Relaxed surfaces of ICu19Sn20 (R-3m)

Miller indices refer to the conventional cell with roughly a = 4.1 Å, c = 157.0 Å. A slab's termination, or an adsorbate's site, needn't be the most stable one. Unless it was free, the lattice is the bulk crystal's, which may come from another functional.

A (10-14) slab (57 Cu, 3 I and 60 Sn atoms), relaxed in r2SCAN+rVV10 with the first 56 atoms held:
120
Lattice="4.1091 0 0 0 52.5585 0 0 0 27.5767" pbc="T T F"
Cu 2.055 12.868 11.373
Sn 0 24.179 11.538
Cu 2.055 10.377 11.598
Sn 2.055 36.734 11.591
Cu 2.055 7.883 11.824
Cu 0 48.067 11.755
Sn 0 19.2 11.99
Sn 2.055 31.752 12.043
Cu 0 45.569 11.982
Cu 2.055 5.383 12.051
Cu 0 43.069 12.208
Cu 2.055 2.885 12.278
Sn 0 14.218 12.441
Cu 0 40.575 12.434
Sn 2.055 26.774 12.494
Cu 0 38.084 12.66
Sn 2.055 49.4 12.825
Sn 0 9.225 12.894
Sn 2.055 21.791 12.946
Cu 0 35.596 12.886
Cu 0 33.107 13.111
Sn 0 4.208 13.349
Cu 0 30.617 13.337
Sn 2.055 44.436 13.275
Sn 2.055 16.816 13.397
Cu 0 28.126 13.563
Sn 2.055 39.439 13.728
Sn 2.055 11.834 13.848
Cu 0 25.637 13.788
I 0 51.916 13.788
Cu 0 23.147 14.014
Cu 0 20.657 14.24
Sn 2.055 34.457 14.18
Sn 0 47.065 14.228
Sn 2.055 6.838 14.301
Cu 0 18.167 14.465
Sn 2.055 29.482 14.631
Cu 0 15.678 14.691
Sn 0 42.048 14.683
Sn 2.055 1.873 14.751
Cu 0 13.19 14.917
Cu 0 10.698 15.142
Sn 2.055 24.5 15.082
Sn 0 37.056 15.135
Cu 2.055 48.388 15.299
Cu 0 8.205 15.368
Sn 2.055 19.522 15.534
Cu 2.055 45.89 15.526
Cu 0 5.705 15.595
Sn 0 32.073 15.587
Cu 0 3.206 15.822
Cu 2.055 43.39 15.752
Sn 2.055 14.539 15.985
Sn 0 27.095 16.038
Cu 2.055 40.897 15.978
Cu 2.055 38.405 16.204
Sn 0 46.416 7.332
Sn 0 41.422 7.769
Sn 0 36.434 8.189
Cu 2.055 47.739 8.313
Cu 2.055 45.247 8.477
Sn 0 31.441 8.642
Cu 2.055 42.737 8.737
Cu 2.055 40.266 8.96
Sn 0 26.432 9.12
Cu 2.055 37.756 9.158
Cu 2.055 35.282 9.379
Sn 0 49.094 9.359
Sn 0 21.491 9.597
Cu 2.055 32.779 9.606
Sn 0 44.093 9.626
Cu 2.055 30.299 9.83
Sn 0 16.517 10.047
Cu 2.055 27.791 10.056
Sn 0 39.102 10.082
I 2.055 51.701 10.142
Cu 2.055 25.305 10.308
Sn 0 11.531 10.461
Cu 2.055 22.832 10.537
Sn 0 34.128 10.532
Sn 2.055 46.74 10.714
Cu 2.055 20.331 10.758
Sn 0 6.503 10.913
Cu 2.055 17.855 10.986
Sn 0 29.143 10.981
Cu 2.055 15.353 11.21
Sn 2.055 41.722 11.188
Sn 0 1.482 11.451
Sn 0 49.791 16.126
Sn 2.055 9.552 16.389
Cu 2.055 35.921 16.367
Sn 0 22.13 16.596
Cu 2.055 33.418 16.59
Sn 0 44.77 16.663
Cu 2.055 30.942 16.818
Sn 2.055 4.533 16.863
Sn 0 17.145 17.045
Cu 2.055 28.442 17.039
Sn 0 39.742 17.116
Cu 2.055 25.968 17.269
I 2.055 52.131 17.435
Sn 0 12.171 17.495
Cu 2.055 23.483 17.521
Sn 0 34.756 17.529
Cu 2.055 20.974 17.747
Sn 0 7.181 17.951
Cu 2.055 18.495 17.971
Sn 0 29.782 17.98
Sn 0 2.18 18.217
Cu 2.055 15.992 18.198
Cu 2.055 13.517 18.418
Sn 0 24.842 18.457
Cu 2.055 11.007 18.616
Cu 2.055 8.536 18.839
Sn 0 19.832 18.935
Cu 2.055 6.027 19.099
Cu 2.055 3.535 19.264
Sn 0 14.839 19.388
Sn 0 9.851 19.808
Sn 0 4.857 20.244

A (10-11) slab (57 Cu, 3 I and 60 Sn atoms), relaxed in r2SCAN+rVV10 with the first 44 atoms held:
120
Lattice="4.1091 0 0 -2.0545 52.3573 0 0 0 24.8426" pbc="T T F"
Sn 2.055 9.986 10.473
Sn 2.055 4.95 10.587
I 2.055 0.081 10.698
Sn 0 47.569 10.808
Sn 0 42.532 10.922
Sn 0 37.52 11.036
Sn 0 32.519 11.149
Sn 0 27.521 11.262
Sn 0 22.52 11.376
Sn 0 17.526 11.489
Sn 0 12.524 11.602
Sn 0 7.509 11.716
Sn 0 2.525 11.829
Cu 2.055 46.308 12.023
Cu 2.055 48.816 11.966
Cu 2.055 41.296 12.137
Cu 2.055 43.799 12.08
Cu 2.055 36.297 12.25
Cu 2.055 38.794 12.193
Cu 2.055 33.798 12.307
Cu 2.055 28.799 12.42
Cu 2.055 31.299 12.363
Cu 2.055 23.8 12.533
Cu 2.055 26.3 12.476
Cu 2.055 18.801 12.646
Cu 2.055 21.3 12.59
Cu 2.055 16.302 12.703
Cu 2.055 11.303 12.816
Cu 2.055 13.805 12.76
Cu 2.055 6.291 12.93
Cu 2.055 8.8 12.873
Cu 2.055 3.783 12.987
Sn 0 50.074 13.124
Sn 0 45.09 13.237
Sn 0 40.075 13.351
Sn 0 35.073 13.464
Sn 0 30.079 13.577
Sn 0 25.078 13.691
Sn 0 20.08 13.804
Sn 0 15.079 13.917
Sn 0 10.067 14.031
Sn 0 5.031 14.145
I 0 0.161 14.255
Sn 2.055 47.649 14.366
I 0 0.129 7.162
Sn 2.055 47.335 7.344
Sn 2.055 42.411 7.499
Sn 2.055 37.434 7.615
Sn 2.055 32.434 7.735
Sn 2.055 27.436 7.849
Sn 2.055 22.443 7.963
Sn 2.055 17.447 8.078
Sn 2.055 12.415 8.207
Sn 2.055 7.385 8.357
Cu 0 48.607 8.402
Cu 0 43.663 8.54
Cu 0 46.162 8.508
Sn 2.055 2.118 8.566
Cu 0 41.192 8.629
Cu 0 36.211 8.732
Cu 0 38.687 8.67
Cu 0 31.221 8.846
Cu 0 33.704 8.786
Cu 0 28.71 8.896
Cu 0 23.711 9.014
Cu 0 26.223 8.958
Cu 0 18.706 9.126
Cu 0 21.222 9.068
Cu 0 13.697 9.24
Cu 0 16.215 9.184
Cu 0 11.199 9.323
Cu 0 8.703 9.375
Cu 0 3.667 9.474
Cu 0 6.172 9.458
Sn 2.055 49.846 9.451
Sn 2.055 44.943 9.561
Sn 2.055 39.966 9.691
Sn 2.055 34.986 9.804
Sn 2.055 29.985 9.919
Sn 2.055 24.991 10.03
Sn 2.055 19.992 10.138
Sn 2.055 14.986 10.257
Sn 2.055 42.657 14.58
Sn 2.055 37.622 14.694
Sn 2.055 32.612 14.814
Sn 2.055 27.609 14.922
Sn 2.055 22.611 15.035
Sn 2.055 17.608 15.147
Sn 2.055 12.615 15.267
Sn 2.055 2.761 15.419
Sn 2.055 7.627 15.379
Cu 0 46.411 15.495
Cu 0 48.889 15.457
Cu 0 41.404 15.641
Cu 0 43.925 15.62
Cu 0 38.907 15.716
Cu 0 33.894 15.829
Cu 0 36.386 15.764
Cu 0 28.889 15.94
Cu 0 31.378 15.883
Cu 0 26.376 15.994
Cu 0 21.376 16.108
Cu 0 23.888 16.057
Cu 0 16.384 16.222
Cu 0 18.89 16.165
Cu 0 11.399 16.336
Cu 0 13.905 16.277
Sn 2.055 50.231 16.26
Cu 0 8.917 16.393
Cu 0 3.968 16.528
Cu 0 6.427 16.472
Sn 2.055 45.255 16.642
Sn 2.055 40.177 16.757
Sn 2.055 35.163 16.87
Sn 2.055 30.16 16.989
Sn 2.055 25.164 17.103
Sn 2.055 20.161 17.218
Sn 2.055 15.16 17.334
Sn 2.055 10.163 17.438
Sn 2.055 5.233 17.59

A (0001) slab (19 Cu, 1 I and 20 Sn atoms), relaxed in r2SCAN+rVV10 with the first 33 atoms held:
40
Lattice="4.1091 0 0 -2.0545 3.5586 0 0 0 64.2054" pbc="T T F"
Sn 0 0 12.011
Cu 2.055 1.186 13.298
Sn 0 2.372 14.544
Cu 2.055 1.186 15.808
Sn 0 0 17.048
Cu 2.055 1.186 18.312
Sn 0 2.372 19.56
Cu 2.055 1.186 20.814
Sn 0 0 22.061
Cu 2.055 1.186 23.312
Sn 0 2.372 24.563
Cu 2.055 1.186 25.811
Sn 0 0 27.064
Cu 2.055 1.186 28.311
Sn 0 2.372 29.558
Cu 2.055 1.186 30.812
Sn 0 0 32.063
Cu 2.055 1.186 33.312
Sn 0 2.372 34.561
Cu 2.055 1.186 35.812
Sn 0 0 37.065
Cu 2.055 1.186 38.313
Sn 0 2.372 39.56
Cu 2.055 1.186 40.813
Sn 0 0 42.061
Cu 2.055 1.186 43.312
Sn 0 2.372 44.563
Cu 2.055 1.186 45.81
Sn 0 0 47.064
Cu 2.055 1.186 48.312
Sn 0 2.372 49.576
Cu 2.055 1.186 50.816
Sn 0 0 52.08
I 0 0 7.306
Sn 0 2.372 9.449
Cu 2.055 1.186 10.791
Cu 2.055 1.186 53.313
Sn 0 2.372 54.68
Cu 2.055 1.186 55.836
Sn 0 0 57.058

A (01-15) slab (57 Cu, 3 I and 60 Sn atoms), relaxed in r2SCAN+rVV10 with the first 71 atoms held:
120
Lattice="4.1091 0 0 2.0545 52.6788 0 0 0 29.0578" pbc="T T F"
Sn 4.109 18.195 11.468
Cu 2.055 29.505 11.556
Sn 4.109 40.83 11.645
Sn 2.055 10.605 11.802
Cu 2.055 31.99 11.837
Cu 4.109 1.757 11.993
Sn 4.109 23.162 12.031
Cu 2.055 34.473 12.119
Sn 4.109 45.836 12.213
Cu 4.109 4.249 12.276
Sn 2.055 15.576 12.365
Cu 2.055 36.955 12.4
Cu 4.109 6.744 12.558
Sn 4.109 28.133 12.594
Cu 2.055 39.441 12.682
Cu 4.109 9.231 12.84
I 4.109 50.676 12.761
Sn 2.055 20.54 12.928
Cu 2.055 41.929 12.964
Cu 4.109 11.717 13.122
Sn 4.109 33.097 13.157
Cu 2.055 44.423 13.246
Sn 2.055 2.836 13.309
Cu 4.109 14.2 13.403
Sn 2.055 25.511 13.491
Cu 2.055 46.916 13.529
Cu 4.109 16.683 13.684
Sn 4.109 38.067 13.72
Sn 2.055 7.842 13.876
Cu 4.109 19.167 13.966
Sn 2.055 30.477 14.054
Sn 4.109 0.266 14.212
Cu 4.109 21.652 14.247
Sn 4.109 43.052 14.285
Sn 2.055 12.823 14.441
Cu 4.109 24.136 14.529
Sn 2.055 35.449 14.617
Sn 4.109 5.22 14.773
Cu 4.109 26.62 14.81
Sn 4.109 48.005 14.846
Sn 2.055 17.794 15.004
Cu 4.109 29.105 15.092
Sn 2.055 40.43 15.181
Sn 4.109 10.204 15.338
Cu 4.109 31.589 15.373
Cu 2.055 1.356 15.529
Sn 2.055 22.761 15.567
Cu 4.109 34.072 15.655
Sn 2.055 45.435 15.748
Cu 2.055 3.849 15.812
Sn 4.109 15.175 15.901
Cu 4.109 36.554 15.936
Cu 2.055 6.343 16.094
Sn 2.055 27.732 16.13
Cu 4.109 39.04 16.218
I 2.055 50.275 16.297
Cu 2.055 8.831 16.376
Sn 4.109 20.139 16.464
Cu 4.109 41.528 16.5
Cu 2.055 11.317 16.658
Sn 2.055 32.696 16.693
Sn 4.109 2.436 16.845
Cu 4.109 44.022 16.782
Cu 2.055 13.799 16.939
Sn 4.109 25.11 17.027
Cu 4.109 46.515 17.065
Cu 2.055 16.282 17.22
Sn 2.055 37.667 17.256
Sn 4.109 7.441 17.412
Cu 2.055 18.766 17.502
Sn 4.109 30.077 17.59
Sn 4.109 0.935 7.548
Sn 4.109 5.907 7.887
Sn 4.109 10.97 8.415
Cu 2.055 2.103 8.638
Cu 2.055 4.626 8.892
Sn 4.109 15.986 9.008
I 2.055 51.141 9.026
Cu 2.055 7.101 9.074
Cu 2.055 9.612 9.35
Cu 2.055 12.095 9.623
Sn 4.109 20.923 9.584
Sn 4.109 3.24 9.76
Cu 2.055 14.604 9.909
Sn 4.109 8.236 10.229
Cu 2.055 17.09 10.215
Sn 4.109 25.89 10.15
Cu 2.055 19.559 10.491
Sn 4.109 30.864 10.679
Sn 4.109 13.226 10.803
Cu 2.055 22.052 10.777
Sn 2.055 0.462 10.89
Cu 2.055 24.524 11.056
Sn 4.109 35.825 11.241
Sn 2.055 5.653 11.308
Cu 2.055 27.024 11.338
Cu 2.055 21.249 17.721
Sn 4.109 12.44 17.813
Sn 2.055 42.602 17.76
Sn 2.055 47.885 17.95
Cu 2.055 23.747 18.001
Cu 2.055 26.218 18.279
Sn 4.109 35.022 18.254
Sn 4.109 17.409 18.38
Cu 2.055 28.708 18.566
Cu 2.055 31.176 18.844
Sn 4.109 40 18.828
Sn 4.109 22.383 18.909
Cu 2.055 33.654 19.154
Sn 4.109 44.845 19.315
Cu 2.055 36.156 19.432
Sn 4.109 27.347 19.473
Cu 2.055 38.628 19.714
Cu 2.055 41.123 19.981
Sn 4.109 32.276 20.056
Sn 4.109 47.864 20.121
Cu 2.055 43.563 20.245
Cu 2.055 46.125 20.202
Sn 4.109 37.28 20.646
Sn 4.109 42.219 21.22

A (01-15) slab (95 Cu, 5 I and 100 Sn atoms), relaxed in r2SCAN+rVV10 with the first 71 atoms held:
200
Lattice="4.1091 0 0 2.0545 52.6788 0 0 0 36.1296" pbc="T T F"
Sn 2.055 17.794 15.004
Cu 4.109 29.105 15.092
Sn 2.055 40.43 15.181
Sn 4.109 10.204 15.338
Cu 4.109 31.589 15.373
Cu 2.055 1.356 15.529
Sn 2.055 22.761 15.567
Cu 4.109 34.072 15.655
Sn 2.055 45.435 15.748
Cu 2.055 3.849 15.812
Sn 4.109 15.175 15.901
Cu 4.109 36.554 15.936
Cu 2.055 6.343 16.094
Sn 2.055 27.732 16.13
Cu 4.109 39.04 16.218
I 2.055 50.275 16.297
Cu 2.055 8.831 16.376
Sn 4.109 20.139 16.464
Cu 4.109 41.528 16.5
Cu 2.055 11.317 16.658
Sn 2.055 32.696 16.693
Sn 4.109 2.436 16.845
Cu 4.109 44.022 16.782
Cu 2.055 13.799 16.939
Sn 4.109 25.11 17.027
Cu 4.109 46.515 17.065
Cu 2.055 16.282 17.22
Sn 2.055 37.667 17.256
Sn 4.109 7.441 17.412
Cu 2.055 18.766 17.502
Sn 4.109 30.077 17.59
Sn 4.109 52.544 17.748
Cu 2.055 21.251 17.783
Sn 2.055 42.651 17.821
Sn 4.109 12.423 17.977
Cu 2.055 23.735 18.065
Sn 4.109 35.048 18.153
Sn 2.055 4.819 18.309
Cu 2.055 26.219 18.346
Sn 2.055 47.605 18.382
Sn 4.109 17.394 18.54
Cu 2.055 28.704 18.628
Sn 4.109 40.029 18.717
Sn 2.055 9.804 18.874
Cu 2.055 31.188 18.909
Cu 4.109 0.956 19.065
Sn 4.109 22.361 19.103
Cu 2.055 33.671 19.191
Cu 4.109 3.448 19.347
Sn 4.109 45.035 19.284
Sn 2.055 14.775 19.437
Cu 2.055 36.154 19.472
Cu 4.109 5.942 19.63
Sn 4.109 27.331 19.666
Cu 2.055 38.64 19.754
I 4.109 49.874 19.833
Cu 4.109 8.43 19.912
Sn 2.055 19.738 20
Cu 2.055 41.128 20.035
Cu 4.109 10.916 20.194
Sn 4.109 32.295 20.229
Cu 2.055 43.622 20.318
Sn 2.055 2.035 20.381
Cu 4.109 13.398 20.475
Sn 2.055 24.709 20.563
Cu 2.055 46.114 20.601
Cu 4.109 15.882 20.756
Sn 4.109 37.266 20.792
Sn 2.055 7.041 20.948
Cu 4.109 18.366 21.038
Sn 2.055 29.676 21.126
Sn 4.109 0.981 7.675
Sn 4.109 5.984 7.825
Sn 4.109 10.977 8.41
Cu 2.055 2.137 8.762
Cu 2.055 4.673 8.835
Sn 4.109 15.957 8.969
Cu 2.055 7.128 9.079
I 2.055 51.134 9.059
Cu 2.055 9.632 9.372
Sn 4.109 20.932 9.533
Cu 2.055 12.095 9.649
Sn 4.109 3.364 9.773
Cu 2.055 14.601 9.928
Sn 4.109 25.898 10.094
Sn 4.109 8.263 10.229
Cu 2.055 17.069 10.205
Cu 2.055 19.573 10.489
Sn 4.109 30.867 10.658
Sn 4.109 13.236 10.799
Cu 2.055 22.039 10.77
Sn 2.055 0.46 10.941
Cu 2.055 24.542 11.054
Sn 4.109 35.831 11.221
Sn 2.055 5.631 11.311
Cu 2.055 27.006 11.333
Sn 4.109 18.204 11.352
Cu 2.055 29.506 11.615
Sn 4.109 40.76 11.75
Sn 2.055 10.601 11.858
Sn 4.109 23.177 11.921
Cu 2.055 31.969 11.897
Cu 4.109 1.752 12.05
Cu 2.055 34.464 12.178
Cu 4.109 4.226 12.291
Sn 4.109 45.71 12.286
Sn 2.055 15.568 12.414
Sn 4.109 28.144 12.488
Cu 2.055 36.923 12.454
Cu 4.109 6.778 12.554
Cu 2.055 39.412 12.719
I 4.109 50.616 12.691
Cu 4.109 9.221 12.832
Sn 2.055 20.54 12.974
Cu 2.055 41.882 12.957
Cu 4.109 11.738 13.12
Sn 4.109 33.104 13.055
Cu 2.055 44.365 13.281
Sn 2.055 2.87 13.36
Cu 4.109 14.187 13.393
Sn 2.055 25.509 13.542
Cu 2.055 46.82 13.518
Sn 4.109 38.065 13.617
Cu 4.109 16.703 13.675
Sn 2.055 7.858 13.901
Cu 4.109 19.154 13.95
Sn 2.055 30.472 14.099
Cu 4.109 21.67 14.238
Sn 4.109 43 14.155
Sn 4.109 0.154 14.259
Sn 2.055 12.829 14.456
Cu 4.109 24.123 14.517
Sn 2.055 35.438 14.658
Sn 4.109 5.221 14.758
Cu 4.109 26.644 14.804
Sn 4.109 47.889 14.776
Cu 4.109 20.827 21.325
Sn 2.055 52.257 21.346
Sn 4.109 42.251 21.359
Sn 2.055 12.032 21.468
Cu 4.109 23.347 21.613
Sn 2.055 34.643 21.675
Sn 4.109 47.279 21.75
Cu 4.109 25.8 21.891
Sn 4.109 4.462 21.969
Sn 2.055 16.998 22.03
Cu 4.109 28.318 22.18
Sn 2.055 39.622 22.229
Sn 4.109 9.4 22.514
Cu 4.109 30.768 22.454
Cu 2.055 0.647 22.608
Sn 2.055 21.96 22.589
Cu 4.109 33.283 22.734
Sn 2.055 44.669 22.812
Cu 2.055 3.103 22.859
Cu 4.109 35.733 23.008
Sn 4.109 14.367 23.074
Cu 2.055 5.584 23.16
Sn 2.055 26.93 23.155
Cu 4.109 38.262 23.298
Cu 2.055 8.056 23.416
Sn 4.109 19.327 23.641
Cu 4.109 40.717 23.57
I 2.055 49.811 23.641
Cu 2.055 10.547 23.668
Sn 2.055 31.905 23.716
Sn 4.109 1.748 23.833
Cu 4.109 43.268 23.836
Cu 2.055 13.006 23.951
Cu 2.055 15.502 24.232
Sn 4.109 24.291 24.209
Cu 4.109 45.75 24.195
Sn 2.055 36.875 24.267
Sn 4.109 6.692 24.373
Cu 2.055 17.965 24.515
Cu 2.055 20.464 24.797
Sn 4.109 29.265 24.777
Sn 2.055 41.85 24.819
Sn 4.109 11.639 24.903
Sn 2.055 47.21 24.905
Cu 2.055 22.928 25.076
Sn 4.109 34.226 25.322
Cu 2.055 25.431 25.359
Sn 4.109 16.603 25.471
Cu 2.055 27.896 25.64
Cu 2.055 30.401 25.924
Sn 4.109 39.209 25.895
Sn 4.109 21.572 26.036
Cu 2.055 32.87 26.203
Sn 4.109 43.995 26.409
Cu 2.055 35.373 26.473
Sn 4.109 26.539 26.596
Cu 2.055 37.83 26.746
Cu 2.055 40.321 27.046
Sn 4.109 47.013 27.112
Sn 4.109 31.511 27.158
Cu 2.055 45.331 27.178
Cu 2.055 42.747 27.35
Sn 4.109 36.491 27.712
Sn 4.109 41.397 28.347

A (10-11) slab (57 Cu, 3 I and 60 Sn atoms), relaxed in r2SCAN+rVV10 with the first 44 atoms held:
120
Lattice="4.1091 0 0 -2.0545 52.3573 0 0 0 24.8388" pbc="T T F"
Sn 2.055 14.998 10.47
Sn 2.055 9.986 10.584
Sn 2.055 4.95 10.698
I 2.055 0.081 10.808
Sn 0 47.569 10.918
Sn 0 42.532 11.032
Sn 0 37.52 11.146
Sn 0 32.519 11.259
Sn 0 27.521 11.373
Sn 0 22.52 11.486
Sn 0 17.526 11.599
Sn 0 12.524 11.712
Sn 0 7.509 11.826
Sn 0 2.525 11.939
Cu 2.055 46.308 12.133
Cu 2.055 48.816 12.077
Cu 2.055 41.296 12.247
Cu 2.055 43.799 12.19
Cu 2.055 38.794 12.304
Cu 2.055 33.798 12.417
Cu 2.055 36.297 12.36
Cu 2.055 28.799 12.53
Cu 2.055 31.299 12.474
Cu 2.055 23.8 12.643
Cu 2.055 26.3 12.587
Cu 2.055 21.3 12.7
Cu 2.055 16.302 12.813
Cu 2.055 18.801 12.757
Cu 2.055 11.303 12.927
Cu 2.055 13.805 12.87
Cu 2.055 6.291 13.04
Cu 2.055 8.8 12.983
Cu 2.055 3.783 13.097
Sn 0 50.074 13.235
Sn 0 45.09 13.347
Sn 0 40.075 13.461
Sn 0 35.073 13.574
Sn 0 30.079 13.688
Sn 0 25.078 13.801
Sn 0 20.08 13.914
Sn 0 15.079 14.028
Sn 0 10.067 14.141
Sn 0 5.031 14.255
I 0 0.161 14.366
Sn 0 5.087 7.213
Sn 2.055 47.351 7.441
I 2.055 52.164 7.361
Sn 2.055 42.43 7.62
Sn 2.055 37.442 7.73
Sn 2.055 32.438 7.845
Sn 2.055 27.438 7.962
Sn 2.055 22.446 8.072
Sn 2.055 17.422 8.207
Sn 2.055 7.279 8.291
Sn 2.055 12.424 8.36
Cu 0 48.611 8.517
Sn 2.055 2.214 8.61
Cu 0 46.173 8.614
Cu 0 41.203 8.737
Cu 0 43.681 8.665
Cu 0 36.216 8.843
Cu 0 38.696 8.785
Cu 0 33.708 8.896
Cu 0 28.712 9.009
Cu 0 31.224 8.954
Cu 0 23.71 9.124
Cu 0 26.223 9.069
Cu 0 18.703 9.238
Cu 0 21.22 9.177
Cu 0 16.208 9.319
Cu 0 8.695 9.418
Cu 0 11.2 9.445
Cu 0 13.718 9.379
Sn 2.055 49.939 9.446
Cu 0 3.667 9.49
Cu 0 6.187 9.624
Sn 2.055 44.973 9.683
Sn 2.055 39.976 9.804
Sn 2.055 34.988 9.915
Sn 2.055 29.991 10.029
Sn 2.055 24.992 10.139
Sn 2.055 19.993 10.249
Sn 2.055 47.612 14.547
Sn 2.055 42.638 14.689
Sn 2.055 37.616 14.805
Sn 2.055 32.61 14.921
Sn 2.055 27.605 15.032
Sn 2.055 22.609 15.144
Sn 2.055 17.602 15.264
Sn 2.055 12.624 15.377
Sn 2.055 2.798 15.527
Sn 2.055 7.682 15.466
Cu 0 46.382 15.644
Cu 0 48.882 15.571
Cu 0 43.903 15.723
Cu 0 38.897 15.825
Cu 0 41.389 15.759
Cu 0 33.89 15.939
Cu 0 36.38 15.876
Cu 0 28.887 16.049
Cu 0 31.375 15.992
Cu 0 26.375 16.107
Cu 0 21.376 16.218
Cu 0 23.887 16.164
Cu 0 16.386 16.341
Cu 0 18.892 16.272
Cu 0 6.422 16.429
Cu 0 13.907 16.389
Sn 2.055 50.221 16.377
Cu 0 8.911 16.528
Cu 0 11.398 16.451
Cu 0 3.978 16.6
Sn 2.055 45.199 16.776
Sn 2.055 40.166 16.87
Sn 2.055 35.166 16.981
Sn 2.055 30.158 17.097
Sn 2.055 25.154 17.212
Sn 2.055 20.163 17.33
Sn 2.055 15.16 17.442
Sn 2.055 10.193 17.561
